Relaxed structures from a DFT study of one He atom in organosilicate glass (SiCOH) with one methyl group to each Si (modelled as Si22C22O33H66)

They can include metastable forms, forms that only their symmetry keeps from distorting, and reference structures, such as a clean host or a free molecule. Many lattices were held, and may come from another functional. Learned potentials proposed many of the starting structures, and made any amorphous part.

A cell of the film with one added He (22 C, 66 H, 1 He, 33 O and 22 Si atoms), relaxed in r2SCAN+rVV10:
144
Lattice="11.8319 -0.1017 0.5703 -0.1065 12.2159 -0.0664 0.5727 -0.072 11.2829" pbc="T T T"
H 1.665 7.633 0.227
Si 1.701 0.923 0.432
H 2.607 6.147 0.476
O 5.141 1.833 0.703
H 4.804 6.46 0.736
H 8.262 4.369 0.813
O 11.572 5.051 0.796
O 1.29 11.597 0.789
C 1.911 6.848 0.947
H 11.254 1.66 0.991
C 5.416 5.607 1.046
H 4.76 4.737 1.158
Si 7.289 11.24 1.215
H 9.737 11.473 1.419
Si 0.403 5.953 1.489
O 7.222 9.637 1.481
H 3.379 9.507 1.575
H 9.009 0.812 1.697
Si 8.203 8.367 1.72
O 0.127 9.439 1.739
O 2.099 1.785 1.757
H 2.425 7.301 1.798
O 5.994 11.945 1.939
C 8.858 11.958 1.856
Si 5.598 1.268 2.149
Si 1.219 10.599 2.074
O 7.377 7.162 2.382
H 9.66 3.689 2.52
C 2.9 9.952 2.454
O 0.791 4.874 2.642
Si 6.252 6.017 2.63
O 6.81 2.165 2.7
O 11.118 6.861 2.669
O 9.389 8.828 2.729
H 3.543 10.774 2.793
H 8.92 11.835 2.943
Si 10.905 8.402 3.142
O 4.317 1.342 3.152
Si 2.829 1.999 3.177
O 6.968 4.743 3.319
H 2.876 9.206 3.256
O 0.63 11.41 3.356
H 9.751 2.221 3.498
C 9.351 3.239 3.468
O 2.932 3.583 3.504
H 5.75 9.717 3.583
Si 7.513 3.26 3.698
O 5.174 6.599 3.692
Si 1.806 4.713 3.897
O 2.608 6.109 4.16
H 9.835 3.813 4.267
O 1.954 1.329 4.354
H 6.894 8.733 4.5
H 0.391 8.591 4.644
C 6.193 9.569 4.571
Si 0.951 0.102 4.746
Si 4.033 6.541 4.837
H 6.761 10.473 4.82
C 11.159 8.554 4.959
H 10.641 1.192 5.093
H 10.783 9.506 5.345
C 7.03 2.817 5.432
C 0.842 4.227 5.39
O 3.876 8.053 5.414
H 5.956 2.619 5.503
H 10.64 7.748 5.486
H 12.004 3.292 5.734
H 7.553 1.907 5.75
H 4.508 4.335 5.83
Si 4.904 9.257 5.836
C 11.135 0.603 5.87
O 1.544 11.477 5.872
H 3.956 1.368 6.007
H 10.38 11.967 6.039
H 7.278 3.61 6.145
O 4.03 10.595 6.053
H 1.5 3.915 6.206
C 4.441 5.363 6.2
H 8.377 7.708 6.227
H 12.067 4.967 6.314
H 9.149 6.116 6.343
H 7.388 6.252 6.334
H 5.389 5.609 6.687
C 8.307 6.723 6.698
H 11.207 1.22 6.769
Si 2.898 11.494 6.804
C 3.695 0.99 7
H 3.663 5.394 6.97
O 5.635 8.832 7.226
H 7.245 11.523 7.157
H 9.593 3.204 7.427
H 2.993 1.691 7.462
H 4.607 0.966 7.604
He 0.612 2.212 7.926
H 1.617 5.68 8.001
H 8.459 10.523 7.972
H 8.673 0.075 8.119
C 7.873 11.447 8.052
H 8.205 2.456 8.237
H 2.046 9.746 8.309
C 9.219 2.84 8.391
C 2.462 10.752 8.438
Si 8.336 6.872 8.536
H 9.852 2.003 8.703
H 4.544 3.086 8.665
Si 5.756 8.617 8.827
H 1.875 4.161 8.876
C 1.707 5.235 8.997
O 9.697 7.648 8.976
H 1.709 11.355 8.953
O 7.086 7.731 9.1
H 3.362 8.051 9.125
H 3.333 10.692 9.098
O 8.284 5.401 9.237
H 4.437 6.649 9.325
H 11.483 10.003 9.301
H 2.585 5.668 9.479
C 4.323 7.719 9.526
H 5.954 3.621 9.592
O 5.906 10.062 9.564
Si 6.821 11.408 9.563
O 5.939 0.485 9.666
C 4.961 3.164 9.673
Si 9.251 4.156 9.689
O 10.787 4.7 9.806
H 4.332 3.854 10.248
C 10.981 9.826 10.258
H 10.116 10.496 10.309
Si 10.444 8.073 10.36
Si 5.038 1.532 10.52
H 0.973 2.575 10.536
Si 12.006 5.476 10.524
O 11.73 7.087 10.544
H 4.299 7.854 10.609
H 12.214 0.839 10.716
O 3.552 0.888 10.705
C 0.775 1.579 10.943
O 7.757 11.434 10.894
H 11.679 10.085 11.062
C 8.735 3.515 11.336
H 7.708 3.143 11.365
H 6.701 5.335 11.524
H 9.396 2.688 11.624
O 9.408 7.809 11.594

A cell of the film with one added He (22 C, 66 H, 1 He, 33 O and 22 Si atoms), relaxed in r2SCAN+rVV10:
144
Lattice="11.8319 -0.1017 0.5703 -0.1065 12.2159 -0.0664 0.5727 -0.072 11.2829" pbc="T T T"
H 1.583 7.659 0.179
H 5.89 5.494 0.294
Si 1.765 0.884 0.379
H 2.584 6.21 0.414
H 8.71 3.078 0.606
H 11.299 1.579 0.743
O 5.257 1.787 0.665
H 8.261 4.772 0.832
O 11.557 5.032 0.818
O 1.278 11.584 0.764
C 1.875 6.888 0.896
H 4.677 6.569 0.988
C 5.277 5.674 1.181
Si 7.33 11.172 1.189
H 4.593 4.83 1.318
O 7.237 9.568 1.449
H 9.779 11.385 1.404
Si 0.412 5.952 1.487
H 9.063 0.733 1.653
O 2.137 1.77 1.697
H 2.391 7.366 1.734
Si 8.228 8.309 1.702
O 0.117 9.44 1.747
H 3.36 9.556 1.683
C 8.903 11.883 1.831
O 6.036 11.88 1.909
Si 5.663 1.209 2.122
Si 1.176 10.629 2.082
O 7.425 7.089 2.362
H 9.71 3.612 2.499
C 2.849 10.009 2.539
O 0.867 4.889 2.633
O 6.872 2.076 2.722
Si 6.285 5.981 2.687
O 11.136 6.846 2.706
O 9.392 8.795 2.721
H 3.478 10.838 2.888
H 8.962 11.78 2.919
O 4.356 1.294 3.088
Si 2.882 1.978 3.111
Si 10.907 8.393 3.155
O 7.002 4.663 3.281
H 2.802 9.273 3.349
O 0.53 11.484 3.315
O 3.017 3.563 3.423
H 9.805 2.155 3.497
C 9.406 3.174 3.454
H 5.781 9.744 3.594
Si 7.569 3.198 3.695
Si 1.92 4.709 3.854
O 5.345 6.58 3.863
O 2.744 6.097 4.096
H 9.898 3.76 4.239
O 2.005 1.324 4.295
H 6.927 8.72 4.466
C 6.242 9.565 4.569
Si 0.985 0.121 4.717
H 0.385 8.671 4.658
H 6.826 10.456 4.826
Si 4.1 6.545 4.893
C 11.151 8.589 4.97
H 0.291 3.435 5.167
H 10.728 1.347 5.34
H 10.744 9.541 5.326
C 7.104 2.798 5.445
C 1.02 4.22 5.382
O 3.905 8.071 5.422
H 6.027 2.625 5.539
H 10.658 7.785 5.52
O 1.629 11.409 5.748
H 7.611 1.882 5.775
H 0.484 5.077 5.802
Si 4.962 9.254 5.844
H 4.505 4.353 5.937
C 11.262 0.677 6.02
H 3.874 1.427 6.06
H 7.382 3.598 6.14
H 1.707 3.839 6.144
O 4.126 10.614 6.079
H 9.102 6.347 6.178
H 7.341 6.385 6.247
H 10.484 12.066 6.209
C 4.419 5.385 6.294
H 8.251 7.895 6.268
He 9.96 4.367 6.513
C 8.25 6.86 6.628
H 5.349 5.633 6.818
Si 2.918 11.464 6.765
H 11.474 1.226 6.944
C 3.629 0.986 7.031
H 3.611 5.421 7.03
H 7.302 11.409 7.128
O 5.684 8.794 7.228
H 2.887 1.626 7.524
H 4.537 0.978 7.641
H 9.541 2.63 7.781
H 1.639 5.624 8.034
H 8.499 10.398 7.956
C 7.93 11.333 8.023
H 8.745 -0.051 8.081
H 2.042 9.679 8.217
C 2.435 10.69 8.371
Si 8.331 6.832 8.47
H 8.054 2.253 8.66
H 4.523 3.046 8.689
C 9.099 2.562 8.777
H 1.822 4.057 8.835
Si 5.773 8.558 8.83
H 1.658 11.271 8.876
C 1.7 5.131 9.01
O 8.33 5.305 9.037
O 9.683 7.599 8.953
O 7.069 7.622 9.116
H 3.36 8.021 9.066
H 3.291 10.636 9.053
H 9.618 1.765 9.324
H 11.488 9.935 9.259
H 4.415 6.623 9.367
H 2.593 5.502 9.515
C 4.305 7.702 9.512
Si 6.881 11.336 9.536
O 6.022 0.433 9.62
H 5.976 3.572 9.55
O 5.952 10 9.57
C 4.992 3.106 9.674
Si 9.217 4.126 9.756
O 10.782 4.606 9.814
H 0.635 1.016 9.895
C 11.003 9.758 10.225
H 4.391 3.779 10.297
Si 10.453 8.011 10.328
H 10.146 10.437 10.295
Si 5.124 1.465 10.5
H 1.139 2.608 10.506
Si 11.998 5.4 10.525
O 11.731 7.012 10.491
H 4.247 7.889 10.587
O 3.661 0.778 10.713
C 0.912 1.578 10.793
O 7.816 11.373 10.868
H 11.718 10.008 11.016
C 8.669 3.82 11.485
H 7.626 3.509 11.574
O 9.442 7.747 11.582
